Relaxed structures: Pm-3m ScAl3(100) on C2/c Ba2ZnO3(001)

4 cells of ScAl3(100) on 2 of Ba2ZnO3(001), with [011] along [100]; the film is strained by +0.6% and −1.8% in the plane and +0.6% along its normal. The learned potential PET-MAD placed the film on the substrate, for up to three pairs of terminations. DFT then relaxed up to 6 Å on each side of the interface, with the rest of the substrate held and the rest of the film rigid, and the same atoms of each slab alone.

The interface (36 Al, 24 Ba, 36 O, 12 Sc and 12 Zn atoms), relaxed in r2SCAN+rVV10:
120
Lattice="5.8028 0 0 0 11.3282 0 0 0 44.8" pbc="T T F"
O 0.705 4.355 7.279
O 3.606 10.02 7.279
Ba 3.178 4.28 7.594
Ba 0.277 9.944 7.594
O 2.915 1.947 8.443
O 0.014 7.611 8.443
Zn 3.253 0.021 8.612
Zn 0.351 5.685 8.612
Ba 0.329 2.322 8.654
Ba 3.23 7.986 8.654
O 2.006 5.615 9.738
O 4.907 11.279 9.738
O 4.865 4.572 9.772
O 1.963 10.236 9.772
Zn 3.605 5.649 10.857
Zn 0.703 11.313 10.857
Ba 3.586 2.306 11.042
Ba 0.684 7.97 11.042
O 0.956 1.919 11.254
O 3.857 7.583 11.254
Ba 0.692 4.479 11.964
Ba 3.593 10.143 11.964
O 3.439 4.546 12.499
O 0.537 10.21 12.499
O 3.748 1.118 13.36
O 0.846 6.782 13.36
Ba 0.7 1.177 13.873
Ba 3.602 6.841 13.873
O 0.402 3.725 14.595
O 3.303 9.389 14.595
Ba 3.605 3.339 14.843
Ba 0.704 9.003 14.843
Zn 0.693 5.641 14.976
Zn 3.594 11.305 14.976
O 2.332 1.077 16.063
O 2.332 5.631 16.063
O 5.234 6.741 16.063
O 5.234 11.295 16.063
Zn 3.972 5.641 17.15
Zn 1.07 11.305 17.15
Ba 1.06 3.339 17.283
Ba 3.961 9.003 17.283
O 4.263 3.725 17.53
O 1.361 9.389 17.53
Ba 3.964 1.177 18.253
Ba 1.063 6.841 18.253
O 0.917 1.118 18.765
O 3.818 6.782 18.765
O 1.226 4.546 19.627
O 4.127 10.21 19.627
Ba 3.948 4.482 20.167
Ba 1.046 10.147 20.166
O 3.735 1.931 20.841
O 0.832 7.595 20.843
Ba 1.045 2.306 21.049
Ba 3.942 7.97 21.047
Zn 3.94 0.016 21.263
Zn 1.037 5.679 21.262
O 5.529 4.619 22.349
O 2.625 10.283 22.346
O 5.546 0.015 22.425
O 2.641 5.676 22.422
Zn 1.42 0.123 23.527
O 1.8 2.005 23.501
Zn 4.312 5.786 23.522
O 4.694 7.668 23.496
Ba 4.321 2.313 23.558
Ba 1.411 7.978 23.551
Ba 1.409 4.314 24.365
Ba 4.318 9.985 24.361
O 4.145 4.539 25.041
O 1.229 10.204 25.043
Al 4.163 4.573 26.846
Al 1.241 10.258 26.849
Al 4.12 1.613 27.198
Al 1.177 1.824 27.237
Al 1.134 7.302 27.204
Al 4.052 7.48 27.239
Al 1.192 4.574 27.493
Al 4.088 10.228 27.491
Al 2.675 0.342 29.293
Sc 5.61 0.295 29.326
Al 5.568 3.111 29.299
Sc 2.707 3.155 29.307
Al 2.595 6.01 29.29
Sc 5.461 5.963 29.32
Sc 2.563 8.822 29.324
Al 5.504 8.775 29.297
Al 1.202 1.738 31.367
Al 4.101 1.716 31.366
Al 1.181 4.555 31.366
Al 4.082 4.556 31.366
Al 1.165 7.377 31.368
Al 4.068 7.403 31.369
Al 1.182 10.22 31.371
Al 4.084 10.22 31.37
Al 2.636 0.308 33.415
Sc 5.533 0.308 33.42
Sc 2.632 3.14 33.42
Al 5.538 3.14 33.415
Al 2.636 5.972 33.415
Sc 5.533 5.972 33.42
Sc 2.632 8.805 33.42
Al 5.538 8.804 33.415
Al 1.181 1.729 35.494
Al 4.085 1.727 35.495
Al 1.184 4.559 35.495
Al 4.082 4.561 35.494
Al 1.181 7.393 35.494
Al 4.085 7.391 35.495
Al 1.184 10.223 35.495
Al 4.082 10.225 35.494
Al 2.63 0.314 37.529
Sc 5.531 0.313 37.513
Sc 2.63 3.145 37.513
Al 5.532 3.146 37.529
Al 2.63 5.978 37.529
Sc 5.531 5.977 37.513
Sc 2.63 8.809 37.513
Al 5.532 8.81 37.529

The strained slab of Pm-3m ScAl3(100) alone (36 Al and 12 Sc atoms), relaxed in r2SCAN+rVV10:
48
Lattice="5.8028 0 0 0 11.3282 0 0 0 24" pbc="T T F"
Al 1.154 1.719 6.859
Al 4.056 1.719 6.858
Al 1.155 4.551 6.858
Al 4.056 4.551 6.859
Al 1.154 7.383 6.859
Al 4.056 7.383 6.858
Al 1.155 10.215 6.858
Al 4.056 10.215 6.859
Al 2.606 0.302 8.908
Sc 5.507 0.302 8.944
Sc 2.606 3.134 8.944
Al 5.507 3.135 8.908
Al 2.606 5.967 8.908
Sc 5.507 5.966 8.944
Sc 2.606 8.798 8.944
Al 5.507 8.799 8.908
Al 1.155 1.718 10.991
Al 4.057 1.718 10.99
Al 1.155 4.55 10.99
Al 4.056 4.55 10.991
Al 1.155 7.382 10.991
Al 4.057 7.382 10.99
Al 1.155 10.214 10.99
Al 4.056 10.214 10.991
Al 2.61 0.301 13.04
Sc 5.507 0.301 13.045
Sc 2.605 3.133 13.045
Al 5.511 3.133 13.04
Al 2.61 5.965 13.04
Sc 5.507 5.965 13.045
Sc 2.605 8.797 13.045
Al 5.511 8.797 13.04
Al 1.154 1.722 15.119
Al 4.058 1.72 15.12
Al 1.157 4.552 15.12
Al 4.056 4.554 15.119
Al 1.154 7.386 15.119
Al 4.058 7.384 15.12
Al 1.157 10.216 15.12
Al 4.056 10.218 15.119
Sc 5.505 0.306 17.137
Sc 2.603 3.138 17.137
Sc 5.505 5.97 17.137
Sc 2.603 8.802 17.137
Al 2.604 0.307 17.154
Al 5.505 3.139 17.154
Al 2.604 5.971 17.154
Al 5.505 8.803 17.154

The interface (36 Al, 24 Ba, 36 O, 12 Sc and 12 Zn atoms), relaxed in r2SCAN+rVV10:
120
Lattice="5.8028 0 0 0 11.3282 0 0 0 44.8" pbc="T T F"
O 0.705 4.355 7.16
O 3.606 10.02 7.16
Ba 3.178 4.28 7.475
Ba 0.277 9.944 7.475
O 2.915 1.947 8.323
O 0.014 7.611 8.323
Zn 3.253 0.021 8.493
Ba 0.329 2.322 8.534
Zn 0.351 5.685 8.493
Ba 3.23 7.986 8.534
O 2.006 5.615 9.618
O 4.907 11.279 9.618
O 4.865 4.572 9.652
O 1.963 10.236 9.652
Zn 3.605 5.649 10.737
Zn 0.703 11.313 10.737
Ba 3.586 2.306 10.922
Ba 0.684 7.97 10.922
O 0.956 1.919 11.135
O 3.857 7.583 11.135
Ba 0.692 4.479 11.844
Ba 3.593 10.143 11.844
O 3.439 4.546 12.379
O 0.537 10.21 12.379
O 3.748 1.118 13.241
O 0.846 6.782 13.241
Ba 0.7 1.177 13.753
Ba 3.602 6.841 13.753
O 0.402 3.725 14.476
O 3.303 9.389 14.476
Ba 3.605 3.339 14.724
Ba 0.704 9.003 14.724
Zn 0.693 5.641 14.857
Zn 3.594 11.305 14.857
O 2.332 1.077 15.943
O 2.332 5.631 15.943
O 5.234 6.741 15.943
O 5.234 11.295 15.943
Zn 3.972 5.641 17.03
Zn 1.07 11.305 17.03
Ba 1.06 3.339 17.163
Ba 3.961 9.003 17.163
O 4.263 3.725 17.411
O 1.361 9.389 17.411
Ba 3.964 1.177 18.133
Ba 1.063 6.841 18.133
O 0.917 1.118 18.646
O 3.818 6.782 18.646
O 1.226 4.546 19.508
O 4.127 10.21 19.508
Ba 3.958 4.525 20.043
Ba 1.034 10.117 20.034
O 3.715 1.938 20.661
O 0.826 7.58 20.781
Ba 1.06 2.313 20.871
Ba 3.928 7.958 20.985
Zn 3.931 0.013 21.098
Zn 1.048 5.666 21.197
O 2.634 10.277 22.181
O 5.532 0.075 22.274
O 5.521 4.628 22.273
O 2.646 5.667 22.389
Ba 4.307 2.349 23.231
Zn 1.433 0.111 23.317
O 1.81 1.992 23.333
O 4.628 7.793 23.48
Zn 4.264 5.85 23.623
Ba 1.395 7.915 23.553
Ba 4.314 10.107 24.224
Ba 1.325 4.18 24.319
O 1.419 10.275 24.903
O 4.873 3.152 25.634
Al 4.239 4.788 26.107
Sc 1.53 10.414 26.858
Sc 4.604 2.046 27.25
Sc 4.522 7.418 27.276
Al 1.7 1.941 27.54
Sc 1.586 4.763 27.519
Al 1.619 7.547 27.471
Al 4.471 10.389 27.547
Al 0.2 0.448 29.384
Al 3.051 0.46 29.395
Al 3.12 3.314 29.449
Al 3.082 6.162 29.449
Al 0.177 8.997 29.364
Al 3.042 8.998 29.372
Al 0.171 3.289 29.465
Al 0.141 6.144 29.458
Al 1.631 1.883 31.478
Sc 4.532 1.876 31.507
Sc 1.63 4.722 31.489
Al 4.527 4.719 31.544
Al 1.62 7.552 31.48
Sc 4.52 7.565 31.49
Sc 1.617 10.38 31.513
Al 4.521 10.383 31.462
Al 0.174 0.469 33.554
Al 3.074 0.472 33.555
Al 0.173 3.304 33.555
Al 3.075 3.301 33.554
Al 0.174 6.133 33.554
Al 3.074 6.136 33.555
Al 0.173 8.968 33.555
Al 3.075 8.965 33.554
Al 1.623 1.887 35.65
Sc 4.522 1.886 35.586
Sc 1.621 4.718 35.586
Al 4.524 4.719 35.65
Al 1.623 7.551 35.65
Sc 4.522 7.55 35.586
Sc 1.621 10.383 35.586
Al 4.524 10.383 35.65
Al 0.173 0.473 37.703
Al 3.073 0.472 37.699
Al 0.171 3.304 37.699
Al 3.074 3.305 37.703
Al 0.173 6.138 37.703
Al 3.073 6.136 37.699
Al 0.171 8.969 37.699
Al 3.074 8.97 37.703

The strained slab of Pm-3m ScAl3(100) alone (36 Al and 12 Sc atoms), relaxed in r2SCAN+rVV10:
48
Lattice="5.8028 0 0 0 11.3282 0 0 0 24" pbc="T T F"
Sc 4.51 1.861 6.813
Sc 1.609 4.692 6.813
Sc 4.51 7.525 6.813
Sc 1.609 10.357 6.813
Al 1.609 1.861 6.936
Al 4.51 4.693 6.936
Al 1.609 7.525 6.936
Al 4.51 10.357 6.936
Al 0.159 0.444 8.877
Al 3.06 0.444 8.877
Al 0.159 3.276 8.877
Al 3.06 3.276 8.877
Al 0.159 6.108 8.877
Al 3.06 6.108 8.877
Al 0.159 8.941 8.877
Al 3.06 8.94 8.877
Al 1.609 1.86 10.964
Sc 4.511 1.859 10.952
Sc 1.61 4.691 10.952
Al 4.511 4.692 10.964
Al 1.609 7.524 10.964
Sc 4.511 7.524 10.952
Sc 1.61 10.355 10.952
Al 4.511 10.356 10.964
Al 0.16 0.442 13.008
Al 3.06 0.444 13.008
Al 0.159 3.276 13.008
Al 3.062 3.274 13.008
Al 0.16 6.106 13.008
Al 3.06 6.108 13.008
Al 0.159 8.94 13.008
Al 3.062 8.938 13.008
Sc 4.509 1.859 15.04
Sc 1.607 4.691 15.04
Sc 4.509 7.523 15.04
Sc 1.607 10.355 15.04
Al 1.609 1.859 15.104
Al 4.51 4.691 15.104
Al 1.609 7.523 15.104
Al 4.51 10.355 15.104
Al 0.159 0.446 17.156
Al 3.059 0.445 17.152
Al 0.158 3.277 17.152
Al 3.06 3.278 17.156
Al 0.159 6.11 17.156
Al 3.059 6.109 17.152
Al 0.158 8.941 17.152
Al 3.06 8.942 17.156
